Relaxed point defects in Au2MgHfO4 (P2/c)

Each is one defect in a periodic cell, named by the atoms that it adds and removes. Nearby atoms may have rearranged, and its site needn't be the most stable one. Unless it was free, the lattice is the bulk crystal's, which may come from another functional.

N in place of one O atom (Au16Hf8Mg8NO31, charge -1), loosely relaxed in HSE06:
64
Lattice="4.8073 -6.385 5.2915 4.8073 6.385 5.2915 -3.206 0 10.5732" pbc="T T T"
O 0.043 -0.837 3.373
Au 2.005 -0.789 3.955
Au 2.001 2.417 3.974
O 3.975 -3.942 4.549
O 3.965 -0.797 4.552
O 4.005 2.435 4.571
O -0.785 0.805 6.049
Au 1.211 -2.404 6.61
Mg 4.391 -0.779 6.612
Au 1.185 0.798 6.615
Hf 4.399 2.302 6.603
Mg 4.399 5.619 6.603
Hf 4.45 -4.078 6.697
O 3.174 -2.419 7.224
O 3.153 0.823 7.184
O 3.177 3.957 7.212
N 4.895 -3.958 8.675
O -1.553 -0.815 8.67
O 4.849 -0.766 8.659
O 4.83 2.426 8.653
Au 0.422 -0.802 9.246
Au 6.812 -0.786 9.243
Mg 3.578 0.758 9.25
Mg 3.636 -5.591 9.251
Hf 3.728 -2.354 9.264
Au 0.388 2.407 9.251
Au 6.809 2.412 9.261
Hf 3.609 4.081 9.255
O 2.376 -0.823 9.835
O 8.775 -0.826 9.829
O 2.352 -3.935 9.868
O 2.364 2.435 9.853
O 4.029 -2.427 11.342
O -2.368 0.791 11.283
O 4.037 0.817 11.318
O 4.039 3.948 11.295
Hf 2.781 -4.074 11.883
Au -0.406 -2.402 11.892
Au 6.01 -2.408 11.907
Mg 2.787 -0.785 11.881
Au -0.409 0.796 11.89
Au 6.007 0.795 11.893
Hf 2.796 2.301 11.893
Mg 2.802 5.612 11.902
O 1.559 -2.423 12.499
O 1.557 0.817 12.479
O 7.962 0.801 12.469
O 1.579 3.961 12.502
O 3.224 -3.953 13.934
O 3.238 2.423 13.931
O 3.236 -0.817 13.956
Mg 1.992 -5.601 14.55
Hf 1.978 -2.315 14.548
Au 5.206 -0.796 14.528
Mg 2.008 0.771 14.543
Au 5.206 2.417 14.547
Hf 2.017 4.079 14.549
O 7.175 -0.809 15.123
O 2.441 -2.415 16.567
O 2.439 0.811 16.608
O 2.431 3.958 16.591
Au 4.412 -2.404 17.178
Au 4.399 0.792 17.198
O 6.361 0.808 17.78

N in place of one O atom (Au16Hf8Mg8NO31, atomic moments summing to 1 μB), relaxed in HSE06:
64
Lattice="4.8073 -6.385 5.2915 4.8073 6.385 5.2915 -3.206 0 10.5732" pbc="T T T"
O 0.043 -0.837 3.377
Au 2.001 -0.79 3.965
Au 1.998 2.42 3.954
O 3.972 -3.949 4.547
O 3.962 -0.797 4.553
O 3.995 2.436 4.574
O -0.766 0.803 6.047
Au 1.2 -2.41 6.604
Mg 4.4 -0.78 6.611
Au 1.2 0.805 6.584
Hf 4.41 2.303 6.613
Mg 4.398 5.615 6.607
Hf 4.448 -4.083 6.676
O 3.162 -2.429 7.212
O 3.149 0.821 7.175
O 3.173 3.951 7.208
N 4.905 -3.944 8.672
O -1.554 -0.804 8.671
O 4.852 -0.781 8.667
O 4.826 2.422 8.661
Au 0.417 -0.779 9.25
Au 6.804 -0.832 9.248
Au 0.389 2.411 9.249
Mg 3.634 -5.596 9.251
Hf 3.676 -2.347 9.251
Mg 3.586 0.76 9.256
Au 6.806 2.398 9.264
Hf 3.6 4.084 9.253
O 2.369 -0.803 9.838
O 8.762 -0.839 9.824
O 2.354 -3.947 9.865
O 2.355 2.434 9.853
O 4.028 -2.427 11.327
O -2.364 0.785 11.288
O 4.042 0.824 11.324
O 4.031 3.948 11.299
Hf 2.8 -4.072 11.891
Au -0.404 -2.407 11.897
Au 6.012 -2.412 11.883
Mg 2.793 -0.779 11.884
Au -0.423 0.796 11.914
Au 6.007 0.791 11.89
Hf 2.789 2.302 11.893
Mg 2.796 5.614 11.899
O 1.562 -2.428 12.496
O 1.541 0.82 12.483
O 7.956 0.804 12.468
O 1.57 3.958 12.509
O 3.235 -3.951 13.937
O 3.236 2.422 13.933
O 3.235 -0.817 13.958
Mg 1.986 -5.605 14.542
Hf 1.972 -2.314 14.545
Au 5.202 -0.797 14.535
Mg 2.007 0.769 14.547
Hf 2.032 4.078 14.548
Au 5.201 2.403 14.554
O 7.168 -0.806 15.123
O 2.442 -2.421 16.567
O 2.445 0.808 16.616
O 2.435 3.956 16.594
Au 4.402 -2.415 17.2
Au 4.398 0.791 17.215
O 6.362 0.815 17.769

N in place of one O atom (Au16Hf8Mg8NO31, charge +1), relaxed in HSE06:
64
Lattice="4.8073 -6.385 5.2915 4.8073 6.385 5.2915 -3.206 0 10.5732" pbc="T T T"
O -0.014 -0.815 3.409
Au 2.038 2.576 3.946
Au 1.957 -0.76 3.954
O 3.923 -0.766 4.522
O 3.955 -3.938 4.569
O 3.993 2.389 4.617
O -0.717 0.763 6.005
Mg 4.406 -0.827 6.538
Hf 4.504 -4.001 6.578
Au 1.142 -2.389 6.568
Au 1.255 0.752 6.636
Hf 4.418 2.273 6.638
Mg 4.42 5.653 6.659
O 3.092 -2.414 7.119
O 3.135 3.917 7.227
O 3.243 -5.435 7.313
O 3.234 0.718 7.288
N 5.072 -3.178 8.531
O 5.055 -1.621 8.525
O -1.563 -0.831 8.707
O 4.801 2.406 8.701
Hf 3.186 -2.397 9.185
Mg 3.464 -5.746 9.314
Au 6.885 -0.931 9.272
Au 0.404 -0.759 9.259
Mg 3.473 0.908 9.317
Au 0.368 2.429 9.279
Au 6.781 2.391 9.286
Hf 3.561 4.061 9.259
O 2.39 -0.688 9.833
O 2.358 -4.101 9.878
O 8.806 -0.751 9.913
O 2.322 2.459 9.909
O 3.981 -2.426 11.197
O -2.346 0.833 11.33
O 4.086 0.854 11.319
O 3.99 3.967 11.307
Au -0.402 -2.423 11.888
Au 5.96 -2.423 11.868
Mg 2.868 -0.757 11.888
Au -0.387 0.818 11.917
Au 6.063 0.867 11.949
Mg 2.768 5.599 11.929
Hf 2.952 -4.096 11.961
Hf 2.808 2.318 11.956
O 1.59 -2.462 12.406
O 1.577 0.816 12.483
O 1.556 3.954 12.552
O 3.206 -0.831 13.931
O 3.215 -3.937 13.974
O 3.223 2.441 13.988
Hf 1.875 -2.281 14.444
Au 5.152 -0.821 14.53
Mg 2.003 -5.596 14.552
Mg 2.011 0.768 14.559
Au 5.184 2.353 14.577
Hf 1.984 4.087 14.591
O 7.096 -0.872 15.158
O 2.455 -2.383 16.445
O 2.416 3.936 16.637
O 2.457 0.777 16.651
Au 4.422 -2.374 17.12
Au 4.431 0.798 17.225
O 6.409 0.844 17.772
